Relaxed surfaces of LuBi3O6 (R-3)

Miller indices refer to the conventional cell with roughly a = 10.3 Å, c = 11.0 Å. A slab's termination, or an adsorbate's site, needn't be the most stable one. Unless it was free, the lattice is the bulk crystal's, which may come from another functional.

A (11-20) slab (18 Bi, 6 Lu and 36 O atoms), relaxed in r2SCAN:
60
Lattice="6.9952 0 0 -1.2768 9.3437 0 0 0 30.3753" pbc="T T F"
Bi 1.504 1.959 7.793
O 2.487 3.568 8.396
O 5.141 7.936 8.451
Bi 3.02 8.431 8.556
O -0.212 2.097 9.012
Bi -0.422 6.334 9.143
O 2.116 0.565 9.274
O 2.274 6.716 9.352
O 5.109 4.894 9.803
Lu 0.029 0.045 10.06
Lu 2.915 4.765 10.058
O 3.606 9.342 10.367
Bi 6.193 3.276 10.783
O 0.768 4.696 10.769
O -0.543 7.496 10.853
O 3.396 3 11.43
Bi 2.869 0.93 11.571
O 0.63 1.128 11.852
O 3.172 5.791 12.118
Bi 1.087 6.311 12.644
Bi 4.307 7.572 12.74
O 2.26 7.992 13.457
O 5.752 3.248 13.569
Bi 3.557 3.67 13.619
O 2.91 1.619 13.817
Bi 0.18 1.533 14.156
O 5.479 6.469 14.174
O 1.349 5.039 14.344
O 5.67 0.044 14.573
Lu 3.498 0 15.188
Lu -0.638 4.672 15.188
O 0.049 9.3 15.802
O 4.369 4.305 16.031
O 0.239 2.875 16.201
Bi 5.538 7.811 16.219
O 2.808 7.725 16.558
Bi 2.161 5.673 16.756
O -0.033 6.095 16.806
O 3.458 1.352 16.918
Bi 1.412 1.771 17.636
Bi 4.631 3.032 17.731
O 2.546 3.552 18.257
O 5.089 8.216 18.524
Bi 2.849 8.414 18.804
O 2.323 6.343 18.945
O 6.261 1.848 19.522
O 4.95 4.647 19.607
Bi -0.475 6.068 19.593
O 2.113 0.002 20.008
Lu 2.803 4.578 20.317
Lu 5.689 9.299 20.315
O 0.609 4.449 20.573
O 3.444 2.627 21.023
O 3.603 8.779 21.101
Bi 6.141 3.009 21.233
O 5.93 7.247 21.364
Bi 2.699 0.912 21.819
O 0.577 1.408 21.924
O 3.231 5.775 21.98
Bi 4.214 7.385 22.583

A (10-10) slab (24 Bi, 8 Lu and 48 O atoms), relaxed in r2SCAN with the first 30 atoms held:
80
Lattice="10.3343 0 0 0 10.9546 0 0 0 28.789" pbc="T T F"
Bi 4.349 2.255 12.219
O 1.816 7.947 12.433
Bi 2.401 5.906 12.461
O 1.687 2.216 12.714
Lu 0 3.652 12.903
Lu 0 9.129 12.903
O 8.647 5.087 13.091
Bi 7.934 1.397 13.344
O 8.518 10.311 13.373
Bi 5.985 5.048 13.587
Bi 3.585 9.558 14.028
O 5.668 3.008 14.079
O 1.315 10.311 14.24
O 1.007 5.087 14.27
O 5.847 8.738 14.331
O 3.852 0.644 14.549
O 9.654 2.216 14.458
O 4.16 5.868 14.519
O 9.833 7.947 14.71
Bi 1.583 1.397 14.761
Bi 9.516 5.906 15.202
O 6.983 0.644 15.416
Bi 7.568 9.558 15.445
O 6.854 5.868 15.698
Lu 5.167 1.826 15.886
Lu 5.167 7.303 15.886
O 3.48 8.738 16.075
Bi 2.767 5.048 16.328
O 3.351 3.008 16.356
Bi 0.818 8.7 16.57
Bi 6.063 8.652 7.907
Bi 3.858 2.355 8.125
O 5.752 1.519 8.493
O 6.012 6.778 8.522
O 4.223 9.412 8.624
O 4.22 4.193 8.7
O 6.806 9.527 9.733
Bi 7.517 2.268 9.752
Lu 5.233 5.495 10.009
Lu 5.059 10.883 9.966
O 3.403 1.502 10.07
O 7.071 4.174 10.245
Bi 2.676 8.638 10.402
O 3.599 6.781 10.686
Bi 0.969 1.383 10.768
Bi 8.749 5.858 11.074
O 6.259 1.378 11.254
O 0.807 10.414 11.294
O 0.636 5.079 11.396
O 9.296 2.15 11.534
O 6.576 6.602 11.508
O 4.073 9.787 11.524
O 8.935 7.959 11.7
O 4.535 4.292 11.847
Bi 6.916 8.664 11.8
O 0.632 6.663 16.942
Bi 8.585 2.29 16.989
O 6.566 2.995 17.089
O 1.094 1.168 17.265
O 8.925 4.352 17.281
O 6.205 8.805 17.255
O 4.531 5.876 17.393
O 4.36 0.541 17.495
O 9.242 9.576 17.535
Bi 6.752 5.096 17.715
Bi 4.198 9.572 18.021
O 1.568 4.174 18.103
Bi 2.492 2.317 18.387
O 8.43 6.781 18.544
O 1.764 9.453 18.719
Lu 0.108 0.071 18.823
Lu 10.268 5.46 18.78
Bi 7.985 8.686 19.037
O 8.696 1.428 19.056
O 0.947 6.762 20.089
O 0.944 1.543 20.165
O 9.49 4.176 20.267
O 9.749 9.436 20.296
Bi 1.309 8.6 20.664
Bi 9.439 2.302 20.882
